Relaxed point defects in C3H2NS2 (P21/c)

Each is one defect in a periodic cell, named by the atoms that it adds and removes. Nearby atoms may have rearranged, and its site needn't be the most stable one. Unless it was free, the lattice is the bulk crystal's, which may come from another functional.

N in place of one C atom (C35H24N13S24, charge +1), loosely relaxed in r2SCAN+rVV10:
96
Lattice="0 10.0809 0 1.5743 0 10.9886 11.603 0 0.1662" pbc="T T T"
S 3.522 2.401 0.252
S 7.415 2.365 0.34
N 4.064 5.039 0.643
S 11.218 2.293 0.671
N 0.35 4.917 0.654
N 7.955 4.99 0.756
C 4.107 3.828 1.097
C 0.342 3.749 1.192
C 7.981 3.78 1.215
H 3.711 0.239 1.362
H 7.521 0.203 1.463
C 3.922 1.291 1.523
C 7.768 1.248 1.618
H 1.94 6.222 1.945
H 11.345 0.281 2.043
C 11.66 1.324 2.038
H 5.789 6.241 2.004
H 9.589 6.165 2.089
C 4.495 1.788 2.63
S 1.059 3.441 2.749
S 4.781 3.492 2.669
S 1.714 8.499 2.722
C 8.3 1.735 2.75
S 8.586 3.439 2.813
C 2.18 6.84 2.806
S 5.7 8.513 2.838
N 0.719 1.811 2.869
C 6.039 6.819 2.887
S 9.562 8.435 2.928
C 9.89 6.737 2.962
H 4.845 1.212 3.485
H 8.567 1.155 3.629
C 2.805 6.453 3.929
C 6.599 6.344 4.009
H 3.187 5.454 4.112
C 10.46 6.246 4.072
H 10.718 5.201 4.215
H 6.891 5.308 4.152
H 1.695 0.783 4.266
C 2.309 8.91 4.269
C 6.3 8.858 4.434
C 10.22 8.774 4.503
N 2.225 0.048 4.786
N 6.266 10.062 4.911
N 10.25 9.985 4.96
S 3.058 7.647 5.154
S 6.928 7.462 5.295
S 10.819 7.358 5.355
S 6.184 2.683 5.797
S 2.225 2.876 5.802
S 10.046 2.577 5.899
N 2.778 0.208 6.025
N 6.808 0.069 6.174
N 10.81 10.071 6.217
C 2.818 1.407 6.523
C 6.802 1.275 6.648
C 10.74 1.188 6.712
H 6.288 4.842 6.932
H 2.424 4.96 7.037
C 6.544 3.797 7.078
C 2.681 3.91 7.111
H 10.027 4.72 7.065
C 10.352 3.693 7.188
H 4.658 8.982 7.498
H 8.431 8.903 7.591
H 12.168 8.785 7.692
S 3.535 1.633 8.093
S 7.426 1.614 8.234
C 3.282 3.335 8.163
C 7.109 3.311 8.193
S 11.342 1.535 8.306
C 10.948 3.217 8.292
S 4.511 6.704 8.321
S 8.369 6.629 8.425
C 4.879 8.392 8.38
S 12.176 6.52 8.539
C 8.709 8.323 8.466
C 12.509 8.215 8.552
H 3.638 3.855 9.049
H 7.4 3.885 9.068
H 11.199 3.788 9.18
C 1.53 8.707 9.466
C 5.452 8.851 9.502
C 9.28 8.803 9.581
H 1.805 9.749 9.593
H 5.764 9.88 9.648
H 9.556 9.842 9.725
C 5.121 6.333 9.908
C 8.995 6.281 10.011
C 12.886 6.19 10.091
N 5.086 5.124 10.373
N 8.986 5.073 10.481
N 12.906 4.987 10.58
S 1.939 7.599 10.733
S 5.775 7.717 10.771
S 9.625 7.684 10.858

N in place of one C atom (C35H24N13S24, charge -1), loosely relaxed in r2SCAN+rVV10:
96
Lattice="0 10.0809 0 1.5743 0 10.9886 11.603 0 0.1662" pbc="T T T"
S 3.421 2.367 0.316
S 7.275 2.433 0.303
N 0.265 4.839 0.339
N 4.227 4.929 0.671
N 7.989 5.031 0.668
C 11.644 3.571 0.812
C 4.148 3.726 1.148
C 7.949 3.822 1.134
H 3.413 0.214 1.446
H 7.338 0.278 1.434
C 3.762 1.232 1.577
C 7.622 1.315 1.577
N 0.579 0.695 1.925
H 2.016 5.86 2.138
H 5.817 6.171 2.081
H 9.744 6.239 2.105
S 0.646 3.354 2.339
H 0.388 9.907 2.435
C 0.501 1.667 2.745
C 4.379 1.683 2.678
C 8.219 1.786 2.681
S 4.781 3.364 2.723
S 8.584 3.472 2.705
S 2.065 8.18 2.831
C 6.091 6.763 2.95
S 5.728 8.451 2.892
S 9.549 8.52 2.911
C 2.305 6.48 2.982
C 9.973 6.843 2.978
H 4.644 1.094 3.55
H 8.509 1.204 3.549
H 11.932 1.549 3.984
C 2.814 6.045 4.143
C 6.677 6.303 4.064
C 10.583 6.408 4.089
H 6.977 5.271 4.21
H 10.938 5.391 4.223
H 3.025 5.004 4.36
C 2.614 8.611 4.419
C 6.347 8.818 4.473
C 10.158 8.911 4.497
N 2.601 9.838 4.833
N 6.309 10.025 4.94
N 10.066 0.039 4.955
S 7.01 7.438 5.332
S 3.17 7.234 5.354
S 10.891 7.56 5.351
S 2.37 2.484 5.668
S 9.988 2.781 5.726
S 6.159 2.642 5.82
N 3.077 9.982 6.117
N 6.859 0.049 6.198
N 10.623 0.185 6.208
C 2.998 1.114 6.571
C 10.615 1.413 6.629
C 6.826 1.256 6.665
H 10.166 5.004 6.726
H 2.279 4.645 6.805
C 10.408 3.966 6.924
H 6.223 4.811 6.936
C 2.609 3.623 6.957
C 6.52 3.777 7.079
H 4.572 8.869 7.562
H 8.554 9.009 7.561
C 11.001 3.529 8.044
C 3.127 3.167 8.106
H 12.451 9.444 8.075
S 3.506 1.487 8.19
S 7.475 1.625 8.235
S 11.282 1.829 8.183
C 7.123 3.315 8.184
S 4.552 6.597 8.396
S 8.441 6.728 8.366
C 4.884 8.29 8.426
C 8.812 8.415 8.432
S 12.444 7.056 8.479
C 12.703 8.729 8.849
H 11.36 4.128 8.879
H 3.278 3.753 9.006
H 7.422 3.906 9.044
C 5.482 8.77 9.526
C 9.397 8.867 9.55
H 5.748 9.812 9.668
H 9.715 9.894 9.702
C 9.065 6.346 9.943
C 1.576 9.029 9.901
C 5.226 6.243 9.953
C 12.983 6.458 10.024
N 12.964 5.194 10.252
H 1.735 10.033 10.29
N 5.236 5.034 10.41
N 9.016 5.136 10.399
S 5.861 7.648 10.793
S 9.727 7.723 10.81
S 12.428 2.374 10.942
S 1.918 7.712 10.976

N in place of one H atom (C36H23N13S24, charge +2), loosely relaxed in r2SCAN+rVV10:
96
Lattice="0 10.0809 0 1.5743 0 10.9886 11.603 0 0.1662" pbc="T T T"
S 3.584 2.385 0.267
S 7.496 2.381 0.34
S 11.142 2.439 0.441
N 0.309 4.987 0.626
N 4.118 5.01 0.698
N 7.96 5.027 0.75
C 4.141 3.792 1.146
C 0.282 3.807 1.167
C 8 3.817 1.213
H 3.702 0.217 1.369
H 11.102 0.251 1.367
H 7.619 0.234 1.478
C 3.945 1.261 1.53
C 7.847 1.285 1.625
C 11.408 1.272 1.586
H 1.886 6.285 2.005
H 5.776 6.187 2.067
H 9.609 6.197 2.127
C 4.497 1.743 2.656
S 0.896 3.438 2.708
S 4.769 3.442 2.722
C 8.368 1.791 2.76
S 8.606 3.494 2.807
S 2.012 8.544 2.843
C 11.973 1.557 2.872
C 2.194 6.841 2.886
C 6.033 6.772 2.946
S 5.758 8.469 2.869
C 9.905 6.779 2.995
S 9.475 8.442 3.01
H 4.779 1.158 3.526
H 8.637 1.22 3.646
N 12.099 0.814 3.861
C 2.67 6.297 4.026
C 6.545 6.294 4.093
C 10.558 6.315 4.08
H 2.834 5.234 4.167
H 10.899 5.291 4.194
H 6.78 5.249 4.265
C 2.658 8.81 4.426
C 6.33 8.821 4.466
C 10.106 8.792 4.574
N 2.802 10.029 4.868
N 6.341 10.045 4.91
N 10.002 9.992 5.083
S 3.048 7.364 5.321
S 10.887 7.44 5.345
S 6.857 7.417 5.367
S 2.429 2.61 5.746
S 6.229 2.681 5.769
S 10.083 2.652 5.845
N 3.184 0.035 6.155
N 6.82 0.061 6.181
N 10.603 0.029 6.288
C 3.083 1.253 6.624
C 6.808 1.279 6.641
C 10.649 1.257 6.724
H 2.385 4.776 6.85
H 6.314 4.843 6.889
H 10.184 4.814 6.95
C 2.687 3.747 7.014
C 6.559 3.798 7.047
C 10.443 3.772 7.106
H 4.655 8.949 7.578
H 8.455 8.921 7.586
H 12.314 8.905 7.668
S 3.599 1.621 8.229
S 7.374 1.616 8.245
C 3.234 3.298 8.163
C 7.091 3.312 8.182
C 11.017 3.294 8.226
S 11.322 1.601 8.28
S 8.448 6.646 8.406
S 4.609 6.668 8.376
S 12.276 6.639 8.513
C 8.733 8.344 8.463
C 12.61 8.33 8.54
C 4.921 8.361 8.452
H 3.466 3.899 9.038
H 7.353 3.891 9.063
H 11.301 3.878 9.096
C 1.597 8.813 9.48
C 5.474 8.832 9.582
C 9.281 8.833 9.588
H 1.878 9.851 9.619
H 5.741 9.871 9.744
H 9.53 9.878 9.74
C 5.194 6.322 9.97
C 9.045 6.317 10
C 12.933 6.295 10.075
N 5.174 5.105 10.427
N 9.04 5.103 10.467
N 12.926 5.078 10.544
S 1.953 7.694 10.749
S 5.815 7.705 10.848
S 9.633 7.721 10.865

N in place of one H atom (C36H23N13S24, charge -2), loosely relaxed in r2SCAN+rVV10:
96
Lattice="0 10.0809 0 1.5743 0 10.9886 11.603 0 0.1662" pbc="T T T"
S 3.627 2.371 0.187
S 11.146 2.453 0.25
S 7.404 2.2 0.485
N 0.507 4.936 0.555
N 4.149 4.996 0.613
N 7.894 4.854 0.864
C 0.402 3.707 0.969
C 4.179 3.785 1.069
H 3.674 0.221 1.338
H 10.961 0.236 1.286
C 7.978 3.645 1.308
C 11.443 1.199 1.411
C 3.943 1.262 1.48
H 7.686 0.051 1.625
C 7.875 1.111 1.753
H 2.032 6.22 1.98
H 5.749 6.217 2.033
C 0.573 1.533 2.32
S 1.087 3.167 2.465
H 9.022 6.216 2.515
C 4.472 1.748 2.612
S 4.783 3.444 2.663
C 8.47 1.632 2.836
C 2.332 6.819 2.833
S 1.9 8.484 2.81
S 8.717 3.342 2.857
C 6.008 6.801 2.908
S 5.617 8.482 2.871
C 9.863 6.659 3.036
H 0.758 0.893 3.176
S 9.871 8.366 3.224
H 4.732 1.174 3.496
C 10.837 5.882 3.608
H 8.865 1.059 3.675
C 2.871 6.348 3.963
C 6.628 6.351 4.01
H 3.095 5.304 4.136
H 6.984 5.334 4.137
N 11.665 5.235 4.153
C 2.481 8.85 4.4
C 6.239 8.837 4.451
N 6.184 10.046 4.928
N 2.477 10.066 4.85
C 10.154 8.693 4.956
N 10.343 9.992 5.169
S 3.084 7.455 5.275
S 6.967 7.481 5.273
S 2.239 2.661 5.712
S 10.248 2.75 5.706
S 6.217 2.69 5.811
N 2.989 0.093 6.123
S 10.268 7.457 6.095
N 6.75 0.049 6.181
N 10.716 0.182 6.459
H 10.388 5.017 6.543
C 2.93 1.303 6.582
C 6.804 1.254 6.641
C 10.693 1.423 6.776
H 2.18 4.82 6.827
C 10.515 3.993 6.887
H 6.432 4.844 6.939
C 2.543 3.808 6.976
C 6.648 3.791 7.079
H 4.516 8.934 7.506
H 8.505 8.907 7.85
H 12.037 9.024 7.851
C 3.14 3.369 8.094
C 10.918 3.619 8.11
S 7.501 1.579 8.199
S 3.548 1.691 8.16
C 7.232 3.283 8.173
S 4.505 6.652 8.318
S 11.167 1.926 8.377
C 4.809 8.35 8.374
S 8.361 6.619 8.601
S 12.185 6.734 8.58
C 8.705 8.306 8.728
C 12.451 8.436 8.672
H 11.123 4.281 8.941
H 7.578 3.844 9.037
H 3.357 3.961 8.975
C 5.371 8.829 9.492
C 1.485 8.896 9.593
H 5.636 9.87 9.639
H 1.721 9.942 9.76
C 5.155 6.296 9.889
C 9.272 8.727 9.867
H 9.59 9.751 10.039
C 12.951 6.357 10.113
C 8.936 6.205 10.183
N 5.197 5.082 10.334
N 13.027 5.127 10.511
N 8.896 4.976 10.608
S 5.73 7.706 10.762
S 1.949 7.757 10.823
S 9.627 7.544 11.089

N in place of one H atom (C36H23N13S24, charge +1, atomic moments summing to 0.6 μB), loosely relaxed in r2SCAN+rVV10:
96
Lattice="0 10.0809 0 1.5743 0 10.9886 11.603 0 0.1662" pbc="T T T"
S 3.548 2.391 0.262
S 11.222 2.43 0.317
S 7.432 2.388 0.357
N 0.277 4.99 0.646
N 4.098 5.007 0.701
N 7.994 5.016 0.753
C 0.257 3.778 1.089
C 4.121 3.79 1.146
C 8.007 3.806 1.217
H 3.691 0.208 1.34
H 11.107 0.243 1.355
H 7.566 0.227 1.477
C 3.928 1.252 1.509
C 11.431 1.263 1.531
C 7.801 1.275 1.631
H 1.887 6.293 2.008
H 5.772 6.193 2.082
H 9.614 6.214 2.127
C 0.374 1.661 2.609
C 4.481 1.725 2.637
S 0.859 3.376 2.667
S 4.749 3.427 2.722
C 8.34 1.769 2.757
S 8.606 3.473 2.814
C 2.193 6.847 2.89
S 5.753 8.475 2.889
S 1.984 8.554 2.867
C 6.04 6.776 2.959
C 9.9 6.787 3.005
S 9.467 8.453 3.025
H 4.77 1.138 3.503
H 8.621 1.194 3.636
N 12.118 0.91 3.804
C 2.691 6.306 4.018
C 6.565 6.295 4.097
C 10.554 6.316 4.082
H 2.882 5.247 4.153
H 10.897 5.292 4.184
H 6.805 5.25 4.263
C 2.652 8.831 4.444
C 6.331 8.823 4.488
C 10.08 8.778 4.612
N 2.797 10.04 4.891
N 6.335 10.039 4.941
N 9.955 9.96 5.133
S 3.075 7.374 5.32
S 6.895 7.418 5.373
S 10.892 7.423 5.367
S 2.446 2.609 5.745
S 6.245 2.67 5.794
S 10.074 2.626 5.868
N 3.216 0.05 6.181
N 6.833 0.055 6.214
N 10.573 0.001 6.341
C 3.116 1.263 6.644
C 6.832 1.269 6.671
C 10.642 1.23 6.757
H 2.397 4.783 6.847
H 6.302 4.831 6.919
H 10.194 4.806 6.948
C 2.704 3.756 7.015
C 6.57 3.791 7.072
C 10.455 3.766 7.111
H 4.638 8.945 7.559
H 8.428 8.912 7.592
H 12.318 8.92 7.661
S 3.647 1.645 8.246
C 3.254 3.319 8.162
C 7.119 3.314 8.201
C 11.034 3.298 8.229
S 7.442 1.622 8.258
S 11.334 1.603 8.303
S 8.407 6.64 8.427
S 4.551 6.67 8.382
C 4.906 8.358 8.432
S 12.273 6.655 8.517
C 8.719 8.336 8.465
C 12.615 8.347 8.533
H 3.481 3.922 9.036
H 7.379 3.895 9.081
H 11.321 3.889 9.093
C 1.604 8.833 9.469
C 5.479 8.825 9.552
C 9.289 8.825 9.578
H 1.894 9.87 9.601
H 5.766 9.86 9.704
H 9.548 9.868 9.722
C 5.163 6.31 9.965
C 9.04 6.3 10.008
C 12.924 6.308 10.088
N 5.135 5.1 10.431
N 9.041 5.092 10.477
N 12.915 5.093 10.543
S 1.953 7.718 10.745
S 5.81 7.695 10.82
S 9.651 7.711 10.852

N in place of one H atom (C36H23N13S24, charge -1, atomic moments summing to 0.6 μB), loosely relaxed in r2SCAN+rVV10:
96
Lattice="0 10.0809 0 1.5743 0 10.9886 11.603 0 0.1662" pbc="T T T"
S 3.647 2.362 0.184
S 11.161 2.416 0.283
S 7.397 2.308 0.423
N 0.467 4.933 0.557
N 4.169 4.986 0.631
N 7.962 4.932 0.836
C 0.404 3.7 0.965
C 4.2 3.771 1.077
H 3.68 0.206 1.327
C 8.004 3.716 1.279
H 11.025 0.22 1.35
H 7.561 0.141 1.538
C 3.954 1.246 1.475
C 11.478 1.197 1.474
C 7.805 1.188 1.685
H 2.013 6.185 1.987
H 5.789 6.187 2.077
H 9.362 6.374 2.095
C 0.611 1.557 2.371
S 1.153 3.185 2.436
C 4.48 1.725 2.612
S 4.8 3.42 2.671
C 8.395 1.673 2.787
S 8.7 3.373 2.836
S 1.854 8.448 2.826
C 2.276 6.775 2.859
S 5.653 8.455 2.906
C 6.034 6.773 2.956
C 9.906 6.763 2.953
H 0.842 0.935 3.23
S 9.688 8.419 3.268
H 4.728 1.147 3.497
H 8.732 1.087 3.638
C 10.743 5.911 3.645
C 2.818 6.308 3.99
C 6.607 6.317 4.08
N 11.443 5.135 4.181
H 3.082 5.27 4.152
H 6.929 5.291 4.223
C 2.449 8.81 4.418
C 6.25 8.822 4.497
N 2.449 10.027 4.862
C 10.229 8.675 4.956
N 6.221 10.036 4.954
N 10.378 9.978 5.143
S 3.054 7.418 5.299
S 6.907 7.448 5.357
S 2.264 2.644 5.718
S 6.193 2.676 5.821
S 10.187 2.741 5.751
N 2.97 0.058 6.132
S 10.393 7.438 6.06
N 6.776 0.051 6.211
N 10.778 0.17 6.423
C 2.929 1.271 6.586
H 10.289 4.99 6.646
C 6.808 1.261 6.665
C 10.716 1.41 6.759
H 2.259 4.811 6.828
C 10.467 3.962 6.948
C 2.59 3.789 6.979
H 6.338 4.832 6.955
C 6.594 3.787 7.092
H 4.507 8.928 7.533
H 8.427 8.923 7.767
H 12.114 9.03 7.845
C 3.18 3.339 8.096
C 10.929 3.569 8.144
S 7.495 1.598 8.226
S 3.553 1.653 8.164
C 7.187 3.296 8.19
S 4.504 6.647 8.344
S 11.223 1.879 8.355
C 4.806 8.346 8.4
S 8.342 6.647 8.567
S 12.199 6.737 8.576
C 8.673 8.339 8.646
C 12.494 8.434 8.675
H 3.424 3.931 8.972
H 11.157 4.215 8.984
H 7.505 3.869 9.056
C 5.375 8.827 9.515
C 1.527 8.883 9.6
H 5.637 9.869 9.661
C 9.252 8.798 9.764
H 1.792 9.921 9.768
C 5.165 6.295 9.912
H 9.555 9.829 9.914
C 8.964 6.27 10.14
C 12.944 6.34 10.106
N 5.209 5.079 10.355
N 12.995 5.109 10.508
N 8.958 5.049 10.582
S 1.977 7.724 10.814
S 5.745 7.705 10.784
S 9.619 7.649 11.013

N in place of one S atom (C36H24N13S23, charge +1), loosely relaxed in r2SCAN+rVV10:
96
Lattice="0 10.0809 0 1.5743 0 10.9886 11.603 0 0.1662" pbc="T T T"
S 3.514 2.389 0.29
S 7.388 2.429 0.342
S 11.266 2.393 0.384
N 0.268 5.007 0.636
N 4.151 4.997 0.68
N 8.054 5.035 0.742
C 0.268 3.789 1.087
C 4.142 3.786 1.146
C 8.03 3.821 1.199
H 3.593 0.23 1.415
H 11.388 0.224 1.48
H 7.428 0.266 1.458
C 3.866 1.27 1.563
C 7.718 1.3 1.612
C 11.633 1.268 1.646
H 1.919 6.187 1.992
H 5.783 6.202 2.089
H 9.631 6.255 2.151
C 0.587 1.741 2.606
C 4.436 1.747 2.681
C 8.294 1.766 2.731
S 0.888 3.438 2.67
S 4.762 3.44 2.73
S 8.645 3.457 2.783
S 1.862 8.465 2.809
C 2.181 6.769 2.87
S 5.755 8.478 2.911
C 6.062 6.78 2.965
C 9.913 6.826 3.033
S 9.629 8.517 3
H 0.884 1.154 3.47
H 4.712 1.166 3.556
H 8.554 1.18 3.606
C 2.729 6.294 4
C 6.616 6.297 4.088
H 2.999 5.255 4.155
H 6.874 5.254 4.241
C 10.47 6.329 4.157
H 10.722 5.284 4.305
C 2.457 8.817 4.404
C 6.35 8.818 4.506
C 10.236 8.829 4.578
N 2.438 10.029 4.865
N 6.34 10.03 4.97
N 10.233 10.064 5.051
S 3.052 7.417 5.279
S 6.96 7.415 5.364
S 10.82 7.434 5.428
S 2.288 2.643 5.745
S 6.241 2.657 5.851
S 10.055 2.724 5.878
N 2.953 0.043 6.132
N 6.872 0.04 6.229
N 10.722 0.093 6.274
C 2.921 1.252 6.602
C 6.863 1.251 6.697
C 10.702 1.335 6.764
H 2.365 4.811 6.858
C 2.635 3.771 7.01
H 6.318 4.814 6.983
C 6.597 3.774 7.122
C 10.415 3.704 7.212
H 10.185 4.761 7.228
H 4.574 8.929 7.547
H 8.507 8.949 7.589
H 12.252 8.996 7.742
N 11.153 1.641 7.981
C 3.209 3.297 8.128
S 3.528 1.605 8.188
C 11 2.957 8.225
C 7.183 3.292 8.232
S 7.505 1.599 8.274
S 4.543 6.656 8.375
S 8.416 6.688 8.444
C 4.863 8.35 8.418
S 12.308 6.684 8.497
C 8.794 8.373 8.464
C 12.57 8.389 8.582
H 3.486 3.882 9
H 7.468 3.873 9.105
H 11.323 3.381 9.169
C 5.441 8.829 9.531
C 1.525 8.861 9.541
C 9.407 8.855 9.556
H 1.744 9.911 9.708
H 5.712 9.869 9.678
H 9.74 9.882 9.665
C 5.182 6.307 9.951
C 9.085 6.346 10.011
C 12.92 6.327 10.081
N 5.181 5.094 10.414
N 9.075 5.137 10.478
N 12.924 5.11 10.529
S 1.919 7.724 10.786
S 5.806 7.708 10.801
S 9.741 7.746 10.846

N in place of one S atom (C36H24N13S23, charge -1), loosely relaxed in r2SCAN+rVV10:
96
Lattice="0 10.0809 0 1.5743 0 10.9886 11.603 0 0.1662" pbc="T T T"
S 3.509 2.406 0.314
S 7.395 2.39 0.38
S 11.253 2.456 0.408
N 0.369 5.049 0.618
N 4.154 5.011 0.692
N 7.966 5.019 0.767
C 0.322 3.842 1.091
C 4.146 3.805 1.164
C 7.991 3.809 1.229
H 7.539 0.236 1.515
H 3.56 0.256 1.464
H 11.24 0.309 1.565
C 3.85 1.293 1.599
C 7.782 1.283 1.66
C 11.563 1.337 1.696
H 1.823 6.231 2.039
H 5.751 6.214 2.065
H 9.641 6.192 2.143
C 0.534 1.803 2.648
C 4.432 1.77 2.708
S 0.92 3.487 2.687
S 4.782 3.461 2.745
C 8.361 1.773 2.766
S 8.657 3.475 2.804
C 2.129 6.806 2.908
C 6.029 6.8 2.935
S 1.796 8.5 2.878
S 5.655 8.487 2.889
S 9.593 8.481 2.938
C 9.909 6.779 3.015
H 0.761 1.222 3.538
H 4.715 1.192 3.583
H 8.688 1.199 3.63
C 2.714 6.321 4.012
C 6.635 6.339 4.038
C 10.442 6.299 4.149
H 2.98 5.279 4.153
H 6.951 5.31 4.174
H 10.675 5.252 4.313
C 2.452 8.847 4.45
C 6.305 8.845 4.461
C 10.194 8.83 4.546
N 2.461 10.051 4.919
N 6.276 10.05 4.933
N 10.197 10.017 5.043
S 3.08 7.435 5.288
S 6.986 7.465 5.307
S 10.792 7.413 5.435
S 2.25 2.626 5.842
S 6.197 2.668 5.834
S 10.156 2.654 5.845
N 3.031 0.054 6.17
N 6.856 0.056 6.179
N 10.693 0.001 6.314
C 2.97 1.253 6.659
C 6.862 1.262 6.651
C 10.71 1.242 6.799
H 2.286 4.775 6.98
H 6.302 4.825 6.969
C 2.619 3.75 7.105
C 6.584 3.787 7.1
C 10.531 3.676 7.192
H 10.358 4.741 7.169
H 4.592 8.912 7.521
H 8.673 8.884 7.504
H 12.098 8.962 7.694
N 11.12 1.569 8.024
S 3.623 1.604 8.229
S 7.558 1.616 8.2
C 11.009 2.919 8.221
C 3.251 3.291 8.194
C 7.208 3.304 8.184
S 4.532 6.647 8.375
S 8.412 6.652 8.424
C 4.885 8.336 8.394
C 8.854 8.322 8.415
S 12.27 6.665 8.481
C 12.488 8.379 8.529
H 7.533 3.881 9.044
H 3.531 3.876 9.063
H 11.304 3.335 9.177
C 5.479 8.817 9.495
C 9.463 8.804 9.507
C 1.449 8.887 9.467
H 9.871 9.809 9.569
H 1.61 9.949 9.621
H 5.774 9.853 9.622
C 5.181 6.3 9.948
C 9.033 6.31 10.011
C 12.945 6.347 10.055
N 5.173 5.096 10.424
N 8.976 5.112 10.502
N 12.993 5.138 10.514
S 1.915 7.782 10.727
S 5.826 7.706 10.78
S 9.729 7.705 10.825

S in place of one C atom (C35H24N12S25, charge -2), loosely relaxed in r2SCAN+rVV10:
96
Lattice="0 10.0809 0 1.5743 0 10.9886 11.603 0 0.1662" pbc="T T T"
S 7.284 2.469 0.392
S 3.509 2.505 0.467
N 0.208 4.996 0.553
N 4.28 5.081 0.785
N 7.955 5.072 0.766
C 11.052 0.98 0.883
S 0.991 0.296 1.029
C 11.674 3.78 1.228
C 7.943 3.861 1.231
C 4.235 3.877 1.27
H 7.407 0.31 1.506
H 3.671 0.341 1.564
H 10.271 0.714 1.59
C 3.953 1.378 1.704
C 7.662 1.353 1.659
H 1.441 0.975 2.135
H 10.014 6.221 2.075
H 5.896 6.279 2.117
H 1.967 5.697 2.476
S 0.58 3.366 2.629
C 4.567 1.844 2.8
C 8.281 1.825 2.752
S 4.866 3.539 2.849
S 8.645 3.51 2.774
S 9.715 8.484 2.91
C 10.132 6.808 2.978
C 6.174 6.86 2.992
S 2.037 8.075 2.975
S 5.784 8.541 2.965
C 2.333 6.395 3.227
H 8.623 1.235 3.597
H 4.875 1.258 3.658
C 6.784 6.392 4.089
C 10.681 6.356 4.115
H 11.081 5.347 4.211
H 7.106 5.364 4.212
C 2.904 6.039 4.386
C 2.673 8.611 4.501
C 6.427 8.892 4.542
C 10.234 8.867 4.521
H 3.119 5.015 4.663
N 2.671 9.857 4.859
N 6.37 0.011 5.027
N 10.127 10.069 4.995
S 7.116 7.51 5.372
S 10.901 7.498 5.404
S 3.289 7.306 5.509
S 2.295 2.483 5.676
S 10.015 2.7 5.839
S 6.187 2.692 5.909
N 3.187 10.046 6.125
N 6.908 0.105 6.289
N 10.65 0.101 6.265
C 3.036 1.169 6.578
C 10.634 1.314 6.722
C 6.853 1.309 6.762
H 2.082 4.634 6.818
C 2.486 3.638 6.964
H 6.208 4.855 7.036
H 10.099 4.869 6.952
C 10.36 3.828 7.114
C 6.512 3.824 7.18
H 4.494 8.927 7.635
H 12.331 8.934 7.577
H 8.585 9.044 7.653
C 3.046 3.228 8.112
S 3.528 1.574 8.201
C 10.941 3.369 8.232
S 7.465 1.676 8.348
S 11.284 1.678 8.304
C 7.095 3.362 8.295
S 12.276 6.631 8.348
C 12.624 8.33 8.429
S 4.58 6.659 8.47
S 8.367 6.779 8.481
C 4.834 8.365 8.5
C 8.831 8.446 8.523
H 3.143 3.823 9.014
H 11.254 3.954 9.093
H 7.363 3.951 9.166
C 1.562 8.8 9.395
C 5.376 8.879 9.612
C 9.477 8.871 9.618
H 1.723 9.85 9.611
H 5.552 9.937 9.768
H 9.867 9.874 9.756
C 12.88 6.281 9.952
C 5.243 6.352 10.047
C 9.03 6.379 10.039
N 12.848 5.09 10.432
N 5.305 5.151 10.514
N 8.953 5.176 10.509
S 1.901 7.673 10.674
S 9.795 7.722 10.875
S 5.784 7.792 10.899
S 12.51 2.521 11.137

S in place of one C atom (C35H24N12S25, charge -1, atomic moments summing to 0.5 μB), loosely relaxed in r2SCAN+rVV10:
96
Lattice="0 10.0809 0 1.5743 0 10.9886 11.603 0 0.1662" pbc="T T T"
S 3.531 2.399 0.375
S 7.265 2.446 0.435
N 0.319 5.001 0.535
H 10.065 0.495 0.733
N 4.219 4.992 0.77
N 7.974 5.044 0.776
C 10.961 1.087 0.901
C 0.177 3.786 1.009
C 4.175 3.782 1.234
C 7.94 3.843 1.258
H 3.607 0.23 1.473
S 0.731 0.408 1.473
H 7.33 0.3 1.589
C 3.89 1.264 1.632
C 7.617 1.338 1.72
H 9.804 6.219 2.1
H 0.974 1.893 2.217
H 5.825 6.185 2.168
H 2.149 5.806 2.401
S 0.779 3.392 2.573
C 4.448 1.733 2.756
C 8.24 1.814 2.808
S 4.763 3.431 2.829
S 8.606 3.499 2.822
S 9.621 8.484 2.935
C 6.119 6.776 3.03
C 10.029 6.808 2.984
S 2.078 8.146 2.996
S 5.76 8.464 2.981
C 2.417 6.472 3.214
H 4.713 1.142 3.626
H 8.56 1.229 3.665
C 6.723 6.318 4.135
C 10.626 6.349 4.094
H 10.983 5.33 4.212
H 7.019 5.285 4.28
C 2.939 6.094 4.389
C 6.411 8.834 4.548
C 10.227 8.86 4.516
H 3.185 5.07 4.644
C 2.661 8.646 4.554
N 2.652 9.892 4.917
N 6.377 10.043 5.011
N 10.15 10.063 4.991
S 7.084 7.452 5.396
S 10.923 7.488 5.367
S 3.256 7.331 5.557
S 2.339 2.543 5.759
S 10.064 2.692 5.801
S 6.21 2.654 5.874
N 3.164 10.061 6.186
N 6.931 0.07 6.266
N 10.692 0.097 6.251
C 3.054 1.191 6.632
C 6.886 1.278 6.732
C 10.679 1.313 6.695
H 2.238 4.7 6.895
H 10.143 4.88 6.875
C 2.602 3.688 7.038
H 6.228 4.818 6.999
C 6.539 3.789 7.143
C 10.409 3.843 7.05
H 4.623 8.914 7.641
H 8.517 8.973 7.623
H 12.382 9.02 7.635
S 3.624 1.589 8.233
C 3.185 3.257 8.166
C 10.984 3.397 8.176
S 7.516 1.651 8.308
S 11.315 1.702 8.267
C 7.134 3.334 8.255
S 12.285 6.732 8.432
S 4.601 6.635 8.464
S 8.412 6.702 8.457
C 4.919 8.334 8.511
C 8.79 8.387 8.495
C 12.657 8.422 8.498
H 11.28 3.999 9.03
H 3.371 3.856 9.052
H 7.403 3.925 9.124
C 1.625 8.88 9.454
C 5.478 8.82 9.628
C 9.388 8.847 9.603
H 1.887 9.914 9.637
H 9.699 9.878 9.74
H 5.724 9.865 9.781
C 5.246 6.294 10.041
C 9.04 6.338 10.034
C 12.932 6.369 10.011
N 12.912 5.156 10.449
N 5.263 5.083 10.492
N 8.991 5.135 10.51
S 1.96 7.751 10.729
S 5.836 7.705 10.905
S 9.72 7.722 10.878
S 12.485 2.629 11.136
